Relaxed structures from a DFT study of atomic Ta adsorbed on Al-terminated Al3Ta(110)

They can include metastable forms and reference structures, such as a clean host or a free molecule. Learned potentials proposed many of the starting structures, and made any amorphous part.

A slab (Al66Ta19), relaxed in rev-vdW-DF2 with the first 48 atoms held:
85
Lattice="10.8783 0 0 -2.7196 12.8247 0 0 0 22.5" pbc="T T F"
Al 1.36 2.138 6
Al 4.079 2.138 6
Al 6.799 2.138 6
Al 9.518 2.138 6
Al -1.36 6.412 6
Al 1.36 6.412 6
Al 4.079 6.412 6
Al 6.799 6.412 6
Al -1.36 10.687 6
Al 1.36 10.687 6
Al 4.079 10.687 6
Al 6.799 10.687 6
Al 0 0 7.36
Ta 2.72 0 7.36
Al 5.439 0 7.36
Ta 8.159 0 7.36
Ta 0 4.275 7.36
Al 2.72 4.275 7.36
Ta 5.439 4.275 7.36
Al 8.159 4.275 7.36
Al 0 8.55 7.36
Ta 2.72 8.55 7.36
Al 5.439 8.55 7.36
Ta 8.159 8.55 7.36
Al 1.36 2.138 8.72
Al 4.079 2.138 8.72
Al 6.799 2.138 8.72
Al 9.518 2.138 8.72
Al -1.36 6.412 8.72
Al 1.36 6.412 8.72
Al 4.079 6.412 8.72
Al 6.799 6.412 8.72
Al -1.36 10.687 8.72
Al 1.36 10.687 8.72
Al 4.079 10.687 8.72
Al 6.799 10.687 8.72
Ta 0 0 10.079
Al 2.72 0 10.079
Ta 5.439 0 10.079
Al 8.159 0 10.079
Al 0 4.275 10.079
Ta 2.72 4.275 10.079
Al 5.439 4.275 10.079
Ta 8.159 4.275 10.079
Ta 0 8.55 10.079
Al 2.72 8.55 10.079
Ta 5.439 8.55 10.079
Al 8.159 8.55 10.079
Al 1.361 2.138 11.411
Al 4.077 2.14 11.414
Al -1.359 6.408 11.413
Al 1.359 6.412 11.414
Al 4.077 6.417 11.414
Al 6.798 6.412 11.413
Al -1.359 10.686 11.413
Al 1.357 10.686 11.413
Al 6.789 2.145 11.456
Al 9.527 2.144 11.454
Al 4.069 10.681 11.454
Al 6.808 10.679 11.456
Ta 8.159 0 12.631
Ta 2.719 0 12.792
Ta 0.009 4.268 12.784
Ta 5.429 4.28 12.789
Ta 8.167 8.544 12.788
Ta 2.709 8.557 12.785
Al 5.46 0.004 13.036
Al 2.717 4.287 12.997
Al 8.158 4.265 12.971
Al 0 8.538 12.997
Al 5.438 8.559 12.971
Al 8.138 12.821 13.037
Al 1.366 2.147 14.062
Al 4.073 2.151 14.067
Al -1.355 6.408 14.056
Al 1.359 6.412 14.051
Al 4.074 6.415 14.057
Al 6.799 6.414 14.059
Al -1.355 10.674 14.064
Al 1.351 10.679 14.065
Al 4.084 10.616 14.249
Al 6.802 2.214 14.257
Al 9.515 2.212 14.252
Al 6.797 10.608 14.26
Ta 8.161 0.001 15.125

A slab (Al66Ta19, net moment 0.6 μB), relaxed in rev-vdW-DF2 with the first 48 atoms held:
85
Lattice="10.8783 0 0 -2.7196 12.8247 0 0 0 22.5" pbc="T T F"
Al 1.36 2.138 6
Al 4.079 2.138 6
Al 6.799 2.138 6
Al 9.518 2.138 6
Al -1.36 6.412 6
Al 1.36 6.412 6
Al 4.079 6.412 6
Al 6.799 6.412 6
Al -1.36 10.687 6
Al 1.36 10.687 6
Al 4.079 10.687 6
Al 6.799 10.687 6
Al 0 0 7.36
Ta 2.72 0 7.36
Al 5.439 0 7.36
Ta 8.159 0 7.36
Ta 0 4.275 7.36
Al 2.72 4.275 7.36
Ta 5.439 4.275 7.36
Al 8.159 4.275 7.36
Al 0 8.55 7.36
Ta 2.72 8.55 7.36
Al 5.439 8.55 7.36
Ta 8.159 8.55 7.36
Al 1.36 2.138 8.72
Al 4.079 2.138 8.72
Al 6.799 2.138 8.72
Al 9.518 2.138 8.72
Al -1.36 6.412 8.72
Al 1.36 6.412 8.72
Al 4.079 6.412 8.72
Al 6.799 6.412 8.72
Al -1.36 10.687 8.72
Al 1.36 10.687 8.72
Al 4.079 10.687 8.72
Al 6.799 10.687 8.72
Ta 0 0 10.079
Al 2.72 0 10.079
Ta 5.439 0 10.079
Al 8.159 0 10.079
Al 0 4.275 10.079
Ta 2.72 4.275 10.079
Al 5.439 4.275 10.079
Ta 8.159 4.275 10.079
Ta 0 8.55 10.079
Al 2.72 8.55 10.079
Ta 5.439 8.55 10.079
Al 8.159 8.55 10.079
Al 1.36 2.137 11.418
Al 4.074 2.133 11.415
Al 6.799 2.137 11.41
Al 9.523 2.142 11.415
Al 1.371 6.398 11.448
Al 4.082 6.418 11.407
Al 6.797 6.417 11.407
Al 9.507 6.399 11.445
Al -1.371 10.702 11.448
Al 1.371 10.7 11.445
Al 4.081 10.682 11.407
Al 6.796 10.682 11.407
Al 0 8.55 12.714
Ta 2.72 0.003 12.796
Ta 8.158 0.007 12.795
Ta 0 4.272 12.796
Ta 5.44 4.268 12.795
Ta 8.133 8.549 12.783
Ta 2.745 8.551 12.783
Al 2.715 4.296 13.013
Al 8.165 4.296 13.013
Al 5.439 8.55 13.021
Al -2.715 12.803 13.013
Al 2.714 12.804 13.013
Al 4.076 2.132 14.049
Al 6.799 2.138 14.046
Al 9.522 2.143 14.049
Al 4.093 6.416 14.041
Al 6.784 6.415 14.039
Al 4.095 10.684 14.039
Al 6.786 10.684 14.041
Al 1.36 2.138 14.055
Al -1.341 6.474 14.165
Al 1.345 6.474 14.168
Al -1.345 10.625 14.168
Al 1.341 10.626 14.165
Ta 0 8.55 15.257
